Relaxed structures: C2/m ZnV2O6(10-1) on Pnma Rb2ZnCl4(001)

2 cells of ZnV2O6(10-1) on 1 of Rb2ZnCl4(001), with [010] along [010]; the film is strained by +2.7% and +1.6% in the plane and −1.3% along its normal. The learned potential PET-MAD placed the film on the substrate, for up to three pairs of terminations. DFT then relaxed up to 6 Å on each side of the interface, with the rest of the substrate held and the rest of the film rigid, and the same atoms of each slab alone.

The interface (24 Cl, 72 O, 12 Rb, 24 V and 18 Zn atoms), relaxed in r2SCAN+rVV10:
150
Lattice="7.1018 0 0 0 9.216 0 0 0 50.4" pbc="T T F"
Rb 5.348 4.99 7.308
Cl 3.606 7.662 7.497
Cl 7.058 7.68 7.475
Cl 5.316 1.891 8.127
Cl 1.755 4.457 8.209
Zn 1.772 6.722 8.375
Rb 1.779 1.099 8.489
Zn 5.323 2.568 10.283
Cl 1.761 7.486 10.539
Rb 5.333 8.078 10.465
Cl 5.314 4.805 10.561
Cl 0.016 1.645 11.297
Cl 3.531 1.634 11.297
Rb 1.778 4.444 11.595
Rb 1.776 9.06 13.461
Cl 0.038 6.257 13.723
Cl 3.513 6.257 13.723
Cl 1.776 2.929 14.545
Cl 5.326 0.176 14.585
Rb 5.326 3.449 14.648
Zn 5.326 7.151 14.713
Zn 1.776 2.065 16.647
Rb 1.776 5.767 16.712
Cl 5.326 6.287 16.815
Cl 1.776 9.04 16.776
Cl 3.589 2.959 17.637
Cl 7.064 2.959 17.637
Rb 5.326 0.156 17.899
Rb 5.372 4.761 19.765
Cl 0.06 7.613 19.815
Cl 3.729 7.661 20.118
Cl 1.824 4.541 20.614
Rb 1.828 1.198 20.886
Zn 1.82 6.783 20.923
Cl 5.469 1.684 21.244
Cl 5.211 4.854 22.998
Cl 1.655 7.684 22.997
Rb 5.335 8.065 23.151
Zn 5.25 2.651 23.333
Rb 1.847 4.553 23.813
Cl 3.405 1.69 24.213
Cl 7.054 1.902 24.483
O 1.585 6.207 25.961
O 5.167 6.245 25.953
O 3.427 8.137 26.096
O 6.912 8.208 26.085
O 4.932 3.585 26.439
O 1.867 3.581 26.48
V 1.779 8.189 26.61
V 5.296 8.192 26.697
O 1.645 0.72 26.793
Zn 3.413 1.989 26.784
O 5.1 0.731 26.862
Zn 6.933 1.627 26.888
V 5.142 5.057 27.146
V 1.651 5.053 27.191
O 6.95 5.103 27.686
O 3.404 5.35 27.755
O 1.716 7.602 28.145
O 5.327 7.575 28.223
O 3.401 2.517 28.734
O 6.947 2.45 28.683
O 1.637 4.788 29.192
O 5.171 4.809 29.19
O 3.37 0.047 29.666
O 6.976 0.033 29.687
V 3.408 5.037 29.741
V 6.956 5.007 29.716
Zn 1.48 7.953 29.997
Zn 4.938 7.975 30.02
V 6.956 1.617 30.147
V 3.396 1.637 30.151
O 7.002 6.56 30.24
O 3.386 6.593 30.289
O 1.624 1.833 30.698
O 5.18 1.804 30.692
O 3.408 4.055 31.114
O 6.959 4.055 31.114
O 1.633 8.305 31.844
O 5.184 8.305 31.844
O 3.408 1.319 32.227
O 6.959 1.319 32.227
O 1.633 5.791 32.671
O 5.184 5.791 32.671
V 1.631 1.504 32.759
V 5.182 1.504 32.759
Zn 3.413 4.415 32.997
Zn 6.964 4.415 32.997
V 1.634 7.335 33.233
V 5.185 7.335 33.233
O 1.632 3.051 33.316
O 5.183 3.051 33.316
O 3.409 7.519 33.766
O 6.96 7.519 33.766
O 1.633 0.536 34.149
O 5.184 0.536 34.149
O 3.408 4.786 34.879
O 6.959 4.786 34.879
O 1.633 7.016 35.262
O 5.184 7.016 35.262
O 3.409 2.272 35.706
O 6.96 2.272 35.706
V 3.407 7.201 35.794
V 6.958 7.201 35.794
Zn 1.637 0.896 36.032
Zn 5.188 0.896 36.032
V 3.409 3.816 36.268
V 6.96 3.816 36.268
O 3.408 8.748 36.351
O 6.959 8.748 36.351
O 1.634 4 36.801
O 5.184 4 36.801
O 3.408 6.233 37.184
O 6.959 6.233 37.184
O 1.633 1.267 37.914
O 5.184 1.267 37.914
O 3.408 3.515 38.315
O 6.959 3.515 38.315
V 1.63 3.718 38.846
V 5.181 3.718 38.846
O 1.637 7.979 38.787
O 5.188 7.979 38.787
Zn 0.014 6.644 39.012
Zn 3.565 6.644 39.012
V 1.641 0.327 39.327
V 5.192 0.327 39.327
O 1.618 5.289 39.354
O 5.169 5.289 39.354
O 3.42 0.562 39.859
O 6.971 0.562 39.859
O 1.651 2.837 40.279
O 5.202 2.837 40.279
O 3.295 6.917 40.855
O 6.846 6.917 40.855
O 1.647 0.108 41.334
O 5.197 0.108 41.334
V 3.422 0.281 41.909
V 6.973 0.281 41.909
Zn 1.705 3.821 41.984
Zn 5.255 3.821 41.984
O 3.482 4.572 42.324
O 7.033 4.572 42.324
V 3.293 6.451 42.424
V 6.844 6.451 42.424
O 3.408 1.701 42.644
O 6.958 1.701 42.644
O 1.664 6.324 42.909
O 5.215 6.324 42.909
O 3.469 8.231 43.087
O 7.02 8.231 43.087

The strained slab of C2/m ZnV2O6(10-1) alone (72 O, 24 V and 12 Zn atoms), relaxed in r2SCAN+rVV10:
108
Lattice="7.1018 0 0 0 9.216 0 0 0 30.24" pbc="T T F"
O 1.595 6.242 6.539
O 5.133 6.24 6.549
O 3.376 8.208 6.694
O 6.947 8.165 6.653
O 1.329 3.555 7.025
O 5.473 3.551 7.018
V 1.738 8.141 7.192
V 5.331 8.157 7.183
O 1.531 0.756 7.315
O 5.154 0.756 7.29
Zn 6.94 2.009 7.473
Zn 3.356 1.394 7.69
V 1.577 5.023 7.713
V 5.204 5.017 7.711
O 3.393 5.052 8.243
O 6.945 5.335 8.33
O 5.303 7.667 8.746
O 1.741 7.633 8.751
O 3.391 2.467 9.334
O 6.948 2.544 9.38
O 1.615 4.793 9.758
O 5.179 4.778 9.751
O 3.409 0.02 10.27
O 6.973 0.049 10.261
V 3.401 4.977 10.278
V 6.948 5.018 10.311
Zn 1.441 7.927 10.598
Zn 5.024 7.896 10.603
V 3.408 1.595 10.776
V 6.96 1.619 10.773
O 3.421 6.551 10.778
O 6.941 6.582 10.85
O 1.636 1.806 11.309
O 5.176 1.802 11.306
O 3.408 4.061 11.706
O 6.959 4.061 11.706
O 1.633 8.311 12.436
O 5.184 8.311 12.436
O 3.408 1.326 12.819
O 6.959 1.326 12.819
O 1.633 5.797 13.263
O 5.184 5.797 13.263
V 1.631 1.51 13.351
V 5.182 1.51 13.351
Zn 3.412 4.422 13.589
Zn 6.963 4.422 13.589
V 1.634 7.341 13.825
V 5.185 7.341 13.825
O 1.632 3.057 13.908
O 5.183 3.057 13.908
O 3.409 7.525 14.359
O 6.96 7.525 14.359
O 1.633 0.542 14.741
O 5.184 0.542 14.741
O 3.408 4.792 15.471
O 6.959 4.792 15.471
O 1.632 7.022 15.854
O 5.183 7.022 15.854
O 3.409 2.278 16.298
O 6.959 2.278 16.298
V 3.406 7.207 16.387
V 6.957 7.207 16.387
Zn 1.637 0.902 16.624
Zn 5.188 0.902 16.624
V 3.409 3.822 16.86
V 6.96 3.822 16.86
O 3.408 8.754 16.943
O 6.958 8.754 16.943
O 1.633 4.006 17.394
O 5.184 4.006 17.394
O 3.408 6.239 17.776
O 6.959 6.239 17.776
O 1.633 1.273 18.506
O 5.184 1.273 18.506
O 3.408 3.521 18.907
O 6.959 3.521 18.907
V 1.629 3.725 19.438
V 5.18 3.725 19.438
O 1.637 7.985 19.379
O 5.188 7.985 19.379
Zn 0.014 6.65 19.604
Zn 3.565 6.65 19.604
V 1.641 0.333 19.919
V 5.192 0.333 19.919
O 1.618 5.295 19.946
O 5.169 5.295 19.946
O 3.42 0.568 20.451
O 6.971 0.568 20.451
O 1.65 2.843 20.871
O 5.201 2.843 20.871
O 3.295 6.923 21.448
O 6.846 6.923 21.448
O 1.646 0.114 21.926
O 5.197 0.114 21.926
V 3.422 0.287 22.502
V 6.973 0.287 22.502
Zn 1.704 3.827 22.576
Zn 5.255 3.827 22.576
O 3.482 4.578 22.916
O 7.033 4.578 22.916
V 3.293 6.457 23.017
V 6.844 6.457 23.017
O 3.407 1.707 23.236
O 6.958 1.707 23.236
O 1.664 6.33 23.502
O 5.215 6.33 23.502
O 3.469 8.237 23.68
O 7.019 8.237 23.68
